Relaxed structures: amorphous Co81Hf10Zr9

A learned potential made each cell by melting and quenching, and DFT then relaxed it at 0 K.

A cell of the glass, with its volume free (Co80Hf10Zr9), relaxed in r2SCAN:
99
Lattice="10.8377 0 0 0 10.8377 0 0 0 10.8377" pbc="T T T"
Co 5.113 6.372 0.031
Co 7.919 9.422 0.241
Co 0.294 7.019 0.265
Co 5.361 4.065 0.475
Hf 7.77 5.353 0.527
Co 3.797 10.089 0.555
Co 1.368 4.862 0.685
Co 3.181 3.173 0.764
Co 1.528 10.461 0.814
Co 5.2 1.757 0.895
Co 1.254 1.947 1.238
Zr 9.785 2.916 1.228
Co 7.648 0.923 1.327
Co 6.819 7.715 1.296
Co 9.248 7.841 1.323
Co 9.818 0.094 1.364
Co 3.592 5.377 1.516
Co 5.923 10.131 1.595
Co 10.092 5.633 1.926
Co 0.295 8.918 1.933
Co 6.917 3.11 2.05
Zr 4.531 7.874 2.309
Co 5.929 5.44 2.404
Zr 3.343 0.893 2.489
Zr 1.629 6.755 2.697
Co 4.628 3.365 2.792
Co 8.028 6.659 2.942
Co 2.426 9.285 2.87
Co 6.016 1.104 3.114
Hf 8.087 9.435 3.229
Zr 1.927 3.639 3.321
Co 8.372 4.394 3.311
Zr 0.383 0.218 3.716
Co 10.208 7.681 3.676
Hf 8.427 1.697 3.798
Co 4.84 9.916 3.878
Co 4.168 5.712 3.985
Co 10.46 5.249 4.137
Co 10.535 3.004 4.241
Co 6.258 3.357 4.476
Co 6.157 7.966 4.55
Co 6.53 5.54 4.622
Co 3.628 7.842 4.982
Co 2.746 10.179 5.026
Co 2.017 5.833 5.076
Co 8.44 6.903 5.146
Co 3.733 3.801 5.2
Co 1.313 8.289 5.229
Co 6.64 10.658 5.183
Hf 4.532 1.425 5.282
Co 1.867 1.689 5.449
Co 9.875 8.778 5.706
Co 9.046 10.823 5.728
Hf 8.589 4.31 6.024
Co 10.699 6.496 6.005
Co 10.293 1.8 6.128
Co 7.278 1.912 6.071
Co 7.59 8.96 6.323
Co 4.852 9.433 6.325
Co 0.805 10.397 6.422
Hf 1.162 3.958 6.642
Co 3.843 5.401 6.787
Co 5.573 3.697 6.862
Zr 6.161 6.616 6.864
Co 3.028 0.302 7.193
Co 2.718 8.747 7.245
Co 3.451 2.721 7.433
Co 2.007 6.596 7.358
Co 8.643 7.112 7.464
Co 5.355 0.861 7.62
Co 7.767 0.333 7.691
Co 1.152 1.569 7.891
Co 10.234 5.391 7.947
Hf 0.116 8.213 8.099
Co 10.094 10.808 8.101
Co 7.125 2.703 8.224
Co 6.217 9.103 8.2
Hf 9.642 2.67 8.596
Co 4.349 7.276 8.576
Co 8.13 4.983 8.667
Co 8.459 9.204 8.805
Co 4.073 9.819 8.838
Co 1.564 10.183 8.93
Co 5.907 4.964 9.078
Zr 3.319 4.74 9.344
Co 1.07 5.818 9.309
Co 5.088 2.724 9.356
Co 6.929 7.178 9.454
Hf 3.064 1.267 9.837
Co 1.111 3.21 9.781
Co 9.215 7.107 9.821
Hf 6.203 0.324 9.943
Co 8.801 0.606 10.035
Co 0.253 0.951 10.166
Co 10.042 4.798 10.336
Zr 2.546 7.961 10.415
Co 10.426 9.405 10.407
Co 7.392 2.82 10.52
Co 5.386 8.639 10.456

A cell of the glass, with its volume free (Co82Hf10Zr9), relaxed in r2SCAN:
101
Lattice="10.8938 0 0 0 10.8938 0 0 0 10.8938" pbc="T T T"
Co 1.799 6.868 0.193
Co 8.454 7.771 0.195
Zr 7.267 1.262 0.269
Co 4.897 2.893 0.456
Co 0.691 4.745 0.557
Co 1.991 9.157 0.614
Co 0.658 2.184 0.684
Hf 3.162 0.885 0.768
Co 9.318 3.159 0.902
Co 3.086 5.073 1.021
Co 5.934 8.075 1.124
Co 10.413 6.827 1.201
Co 9.734 0.594 1.306
Co 10.322 9.126 1.344
Co 5.636 10.352 1.448
Co 7.904 9.814 1.542
Co 8.183 5.216 1.679
Co 3.498 7.499 1.817
Zr 5.455 5.516 1.85
Co 6.644 3.135 2.195
Co 1.082 0.088 2.279
Co 1.567 3.597 2.45
Co 1.482 6.265 2.481
Co 3.465 9.787 2.543
Co 3.879 3.113 2.577
Co 10.413 4.961 2.735
Co 5.266 1.228 2.793
Co 8.057 1.193 2.807
Co 10.568 2.16 2.818
Zr 7.981 7.535 2.843
Co 1.353 8.557 2.762
Co 8.701 3.531 3.29
Co 5.266 8.299 3.368
Co 2.804 1.129 3.516
Co 3.249 5.429 3.523
Co 10.399 7.361 3.491
Hf 9.912 10.113 3.681
Co 7.064 5.122 3.905
Hf 6.812 10.195 4.327
Co 3.017 7.774 4.421
Co 4.935 4.099 4.451
Co 0.708 1.225 4.639
Co 1.778 10.035 4.564
Co 4.088 10.307 4.729
Co 9.235 1.583 4.804
Co 10.661 3.57 4.784
Co 1.09 5.844 4.794
Co 5.056 6.376 4.765
Hf 6.847 2.504 4.868
Co 4.486 1.629 5.053
Zr 2.312 3.321 5.055
Zr 9.235 5.731 5.207
Co 0.542 8.22 5.323
Co 7.008 7.392 5.373
Co 9.002 8.532 5.625
Co 5.148 8.661 5.853
Co 3.277 5.445 6.04
Co 10.649 10.559 6.135
Co 6.796 5.001 6.249
Co 8.307 0.166 6.294
Co 3.063 9.065 6.609
Hf 2.406 0.703 6.823
Co 0.531 4.754 6.857
Co 1.919 7.002 6.894
Co 6.954 9.235 7.12
Hf 5.629 0.513 7.193
Hf 10.284 2.207 7.181
Co 7.541 2.711 7.228
Hf 4.692 3.522 7.165
Co 10.494 7 7.285
Co 0.944 9.091 7.474
Co 9.162 4.603 7.581
Co 2.011 3.198 7.729
Zr 4.896 6.739 7.692
Hf 8.016 7.038 7.877
Co 9.24 9.391 7.861
Co 4.546 9.318 8.393
Co 10.85 10.885 8.507
Co 8.007 0.576 8.586
Co 6.849 4.732 8.555
Co 3.739 1.965 9.037
Zr 2.182 5.405 9.018
Co 2.636 8.032 9.035
Co 6.096 2.461 9.124
Co 2.469 10.326 9.241
Co 1.434 1.586 9.319
Co 8.471 3.022 9.29
Co 0.137 3.556 9.449
Zr 10.842 8.236 9.704
Hf 6.768 9.25 9.721
Co 4.802 4.626 9.809
Co 5.098 0.363 9.893
Co 9.914 1.491 9.998
Zr 9.317 5.395 10.126
Co 6.646 6.387 10.313
Co 9.159 10.141 10.323
Co 4.269 6.883 10.476
Co 2.548 3.273 10.614
Co 4.162 9.229 10.808
Co 0.612 10.771 10.795
Co 6.988 4.032 10.852

A cell of the glass, with its volume free (Co80Hf10Zr9), relaxed in r2SCAN:
99
Lattice="10.8511 0 0 0 10.8511 0 0 0 10.8511" pbc="T T T"
Zr 5.463 6.184 0.259
Co 10.737 10.081 0.25
Co 5.928 10.602 0.252
Co 8.013 5.948 0.445
Co 8.697 3.158 0.527
Hf 2.45 4.994 0.609
Co 7.367 8.414 0.565
Co 0.152 2.121 0.655
Co 3.139 7.541 0.74
Co 1.968 0.444 0.793
Co 0.697 7.192 0.811
Zr 8.443 0.196 1.045
Co 3.777 9.786 0.952
Co 4.241 1.285 1.232
Co 4.667 3.712 1.333
Co 6.578 2.071 1.555
Co 5.457 8.432 1.78
Co 1.412 9.199 1.789
Co 2.321 2.49 1.99
Co 0.389 4.027 2.053
Co 7.234 4.266 2.184
Zr 9.623 6.036 2.396
Co 6.83 6.654 2.416
Co 4.163 6.182 2.477
Co 9.26 2.578 2.661
Co 1.74 6.578 2.803
Hf 0.23 0.572 2.916
Co 2.956 0.309 2.975
Zr 5.763 10.806 3.152
Co 4.658 2.416 3.297
Co 2.816 4.293 3.344
Hf 3.408 8.595 3.313
Hf 8.246 8.705 3.263
Co 0.054 8.224 3.438
Co 8.391 0.6 3.516
Co 5.411 4.735 3.646
Co 0.63 3.025 4.097
Co 9.388 4.189 4.308
Co 5.634 7.369 4.329
Co 2.727 2.122 4.457
Co 0.725 5.336 4.457
Co 7.522 5.703 4.471
Co 1.548 9.936 4.544
Zr 7.045 2.684 4.668
Co 9.578 1.75 5.201
Zr 3.37 6.156 5.16
Co 3.633 0.201 5.306
Co 1.226 7.82 5.415
Co 7.507 10.575 5.356
Co 4.455 3.343 5.532
Co 5.436 9.417 5.49
Co 1.059 1.16 5.585
Hf 9.659 6.717 5.56
Co 7.426 8.218 5.606
Hf 10.087 9.878 5.696
Co 3.33 8.776 5.799
Co 2.175 3.88 5.927
Co 5.841 5.259 6.01
Co 5.6 0.874 6.367
Co 8.21 4.367 6.561
Zr 10.646 3.645 6.752
Co 1.229 5.889 6.926
Co 7.464 6.478 7.136
Co 1.647 10.071 7.096
Co 5.063 7.497 7.193
Co 3.843 4.911 7.367
Hf 8.239 0.887 7.455
Co 10.83 1.129 7.541
Co 6.535 9.433 7.541
Zr 3.017 1.879 7.649
Co 2.648 7.605 7.576
Co 0.268 8.009 7.635
Co 8.743 8.498 7.633
Co 4.073 9.939 7.686
Zr 6.178 3.193 7.87
Co 9.863 5.947 8.041
Co 5.729 5.647 8.525
Co 10.291 9.993 8.627
Co 5.766 0.404 8.704
Co 1.983 4.474 8.662
Co 8.909 3.155 8.79
Co 0.626 2.771 9.157
Co 7.952 5.283 9.154
Co 6.96 7.656 9.179
Co 3.601 6.539 9.325
Co 1.139 6.549 9.403
Co 1.196 0.578 9.49
Co 7.875 9.985 9.52
Co 4.193 4.133 9.618
Co 4.847 8.651 9.666
Hf 1.961 9.003 9.715
Co 3.644 0.255 9.83
Co 9.703 1.194 9.792
Co 7.353 1.633 9.986
Hf 9.57 7.809 10.089
Co 5.088 2.112 10.194
Co 2.659 2.477 10.424
Hf 10.403 4.763 10.369
Co 6.616 3.876 10.563

A cell of the glass, with its volume free (Co82Hf10Zr9), relaxed in r2SCAN:
101
Lattice="10.8989 0 0 0 10.8989 0 0 0 10.8989" pbc="T T T"
Co 7.727 7.723 0.003
Co 2.677 3.683 0.235
Co 5.655 9.215 0.332
Co 8.07 10.11 0.517
Co 9.201 4.359 0.811
Hf 4.771 2.007 0.913
Co 10.432 0.274 0.996
Co 3.997 7.498 1.072
Co 1.899 8.36 1.106
Co 2.019 1.141 1.229
Zr 8.381 1.749 1.344
Co 6.043 6.692 1.403
Zr 10.209 8.223 1.361
Co 3.583 10.132 1.574
Hf 0.442 3.311 1.708
Co 8.362 6.367 1.919
Co 4.282 4.652 2.028
Co 6.345 10.829 2.125
Co 7.545 8.584 2.201
Zr 6.901 4.278 2.255
Hf 1.941 6.013 2.289
Co 1.114 10.089 2.482
Co 2.774 2.977 2.693
Co 5.333 8.703 2.74
Co 10.245 5.564 2.814
Co 9.116 10.259 2.83
Co 4.464 6.566 3.315
Co 3.009 8.51 3.286
Co 2.71 0.703 3.51
Co 9.363 3.38 3.527
Co 0.642 8.049 3.675
Hf 0.002 1.256 3.767
Zr 5.166 2.124 3.804
Co 8.069 1.233 3.866
Co 6.846 6.959 3.855
Co 9.217 7.704 3.87
Co 1.085 4.298 4.079
Co 4.584 10.379 4.107
Co 3.536 4.558 4.365
Co 5.75 4.992 4.552
Co 8.444 5.37 4.62
Co 7.385 3.221 4.796
Zr 7.192 9.708 4.777
Co 2.442 2.641 5.033
Co 10.788 6.002 5.031
Co 10.081 9.925 4.991
Co 4.936 7.921 5.183
Zr 2.469 6.734 5.385
Hf 2.047 9.706 5.442
Co 3.653 0.929 5.854
Co 6.223 1.197 5.878
Co 8.391 7.565 6.006
Co 1.047 0.982 6.057
Co 10.766 8.003 6.189
Hf 8.921 1.136 6.3
Zr 10.849 3.445 6.276
Co 6.801 5.843 6.405
Co 4.959 10.02 6.397
Zr 4.971 3.415 6.635
Co 2.385 4.503 6.67
Co 7.904 3.674 6.89
Co 9.154 5.556 6.94
Co 4.575 6.113 6.904
Co 6.373 8.166 7.189
Co 8.735 9.491 7.228
Co 3.74 8.387 7.353
Co 2.586 2.285 7.476
Co 10.872 10.237 7.453
Co 6.883 10.747 7.635
Co 1.429 8.482 7.934
Co 4.733 0.929 7.999
Hf 0.535 5.878 7.974
Co 2.688 10.641 7.961
Co 0.434 1.485 8.259
Co 6.954 2.132 8.276
Co 9.761 7.741 8.304
Co 2.83 6.626 8.405
Co 7.757 6.575 8.521
Co 6.329 4.599 8.616
Co 3.612 4.527 8.807
Co 5.105 9.654 8.803
Co 1.331 3.659 8.998
Hf 9.24 3.819 9.152
Co 7.372 9.105 9.204
Hf 8.99 0.636 9.354
Co 4.85 2.669 9.392
Hf 5.303 7.002 9.486
Co 2.618 1.78 9.745
Co 3.211 8.597 9.893
Co 9.721 9.191 9.979
Co 6.366 0.529 10.137
Co 0.905 7.486 10.109
Zr 1.183 10.326 10.174
Co 3.943 0.018 10.322
Co 9.59 6.402 10.317
Co 0.035 2.143 10.424
Co 7.027 3.037 10.475
Co 7.356 5.415 10.65
Co 2.765 5.989 10.613
Co 0.548 5.08 10.743
Co 5.07 4.651 10.788
